Relaxed crystal structures

PrMoC2 (Pnma), relaxed in r2SCAN:
{"group": "Pnma", "cell": {"a": 5.818, "b": 3.719, "c": 10.808}, "sites": [["Pr", "4c", 0.087, 0.25, 0.1433], ["Mo", "4c", 0.4269, 0.25, 0.9002], ["C", "4c", 0.1309, 0.25, 0.7415], ["C", "4c", 0.191, 0.25, 0.4624]]}

TbCrC2 (Pnma), relaxed in r2SCAN:
{"group": "Pnma", "cell": {"a": 5.423, "b": 3.53, "c": 10.123}, "sites": [["Tb", "4c", 0.0963, 0.25, 0.1438], ["Cr", "4c", 0.4277, 0.25, 0.9024], ["C", "4c", 0.1219, 0.25, 0.741], ["C", "4c", 0.1919, 0.25, 0.4634]]}

ScCrC2 (Pmmn), relaxed in r2SCAN:
{"group": "Pmmn", "origin": 2, "cell": {"a": 3.118, "b": 9.634, "c": 5.496}, "sites": [["Sc", "4e", 0.25, -0.0045, 0.2499], ["Cr", "2a", 0.25, 0.25, 0.949], ["Cr", "2b", 0.25, 0.75, 0.6166], ["C", "4e", 0.25, 0.1732, 0.5875], ["C", "4e", 0.25, 0.6326, 0.9135]]}

ScCrC2 (Pmmn), relaxed in PBEsol:
{"group": "Pmmn", "origin": 2, "cell": {"a": 3.082, "b": 9.547, "c": 5.413}, "sites": [["Sc", "4e", 0.25, -0.0038, 0.2502], ["Cr", "2a", 0.25, 0.25, 0.9459], ["Cr", "2b", 0.25, 0.75, 0.612], ["C", "4e", 0.25, 0.1719, 0.585], ["C", "4e", 0.25, 0.635, 0.9136]]}

LaCrC2 (Pnma), relaxed in r2SCAN:
{"group": "Pnma", "cell": {"a": 5.897, "b": 3.604, "c": 10.895}, "sites": [["La", "4c", 0.093, 0.25, 0.1522], ["Cr", "4c", 0.4428, 0.25, 0.9155], ["C", "4c", 0.1025, 0.25, 0.718], ["C", "4c", 0.1719, 0.25, 0.4542]]}

ScMoC2 (Cmcm), relaxed in r2SCAN:
{"group": "Cmcm", "cell": {"a": 9.503, "b": 5.515, "c": 10.302}, "sites": [["Sc", "4a", 0, 0, 0], ["Sc", "8e", 0.3307, 0, 0], ["Mo", "4c", 0, 0.3015, 0.25], ["Mo", "8g", 0.1831, 0.853, 0.25], ["C", "8f", 0, 0.6685, 0.1744], ["C", "16h", 0.333, 0.6682, 0.127]]}

ScMoC2 (P63/m), relaxed in r2SCAN:
{"group": "P6_3/m", "cell": {"a": 8.294, "c": 10.477}, "sites": [["Sc", "2b", 0, 0, 0], ["Sc", "12i", 0.2845, 0.8588, -0.0029], ["Mo", "2c", "1/3", "2/3", 0.25], ["Mo", "6h", 0.9297, 0.3877, 0.25], ["Mo", "6h", 0.1934, 0.2373, 0.25], ["C", "4f", "2/3", "1/3", 0.175], ["C", "12i", 0.9575, 0.1925, 0.1313], ["C", "12i", 0.3809, 0.4793, 0.1303]]}

ScWC2 (P63/m), relaxed in PBEsol:
{"group": "P6_3/m", "cell": {"a": 8.227, "c": 10.446}, "sites": [["Sc", "2b", 0, 0, 0], ["Sc", "12i", 0.2848, 0.8587, -0.0029], ["W", "2c", "1/3", "2/3", 0.25], ["W", "6h", 0.9304, 0.3876, 0.25], ["W", "6h", 0.1932, 0.2381, 0.25], ["C", "4f", "2/3", "1/3", 0.1731], ["C", "12i", 0.9565, 0.1918, 0.1305], ["C", "12i", 0.3804, 0.4785, 0.1294]]}

ScWC2 (P63/m), relaxed in r2SCAN:
{"group": "P6_3/m", "cell": {"a": 8.263, "c": 10.554}, "sites": [["Sc", "2b", 0, 0, 0], ["Sc", "12i", 0.2849, 0.8595, -0.0024], ["W", "2c", "1/3", "2/3", 0.25], ["W", "6h", 0.9309, 0.3878, 0.25], ["W", "6h", 0.1926, 0.2385, 0.25], ["C", "4f", "2/3", "1/3", 0.1739], ["C", "12i", 0.9558, 0.1917, 0.1308], ["C", "12i", 0.3808, 0.4785, 0.1294]]}

ScMoC2 (Pmmn), relaxed in r2SCAN:
{"group": "Pmmn", "origin": 2, "cell": {"a": 9.435, "b": 10.423, "c": 5.448}, "sites": [["Sc", "4e", 0.25, -0.0001, 0.2471], ["Sc", "8g", 0.4173, 0.0024, 0.7517], ["Mo", "2a", 0.25, 0.25, 0.9526], ["Mo", "4f", 0.4343, 0.25, 0.4067], ["Mo", "4f", 0.5846, 0.25, 0.9109], ["Mo", "2b", 0.25, 0.75, 0.5829], ["C", "4e", 0.25, 0.1747, 0.5882], ["C", "8g", 0.4201, 0.1307, 0.0872], ["C", "8g", 0.5867, 0.1305, 0.5794], ["C", "4e", 0.25, 0.6318, 0.9191]]}
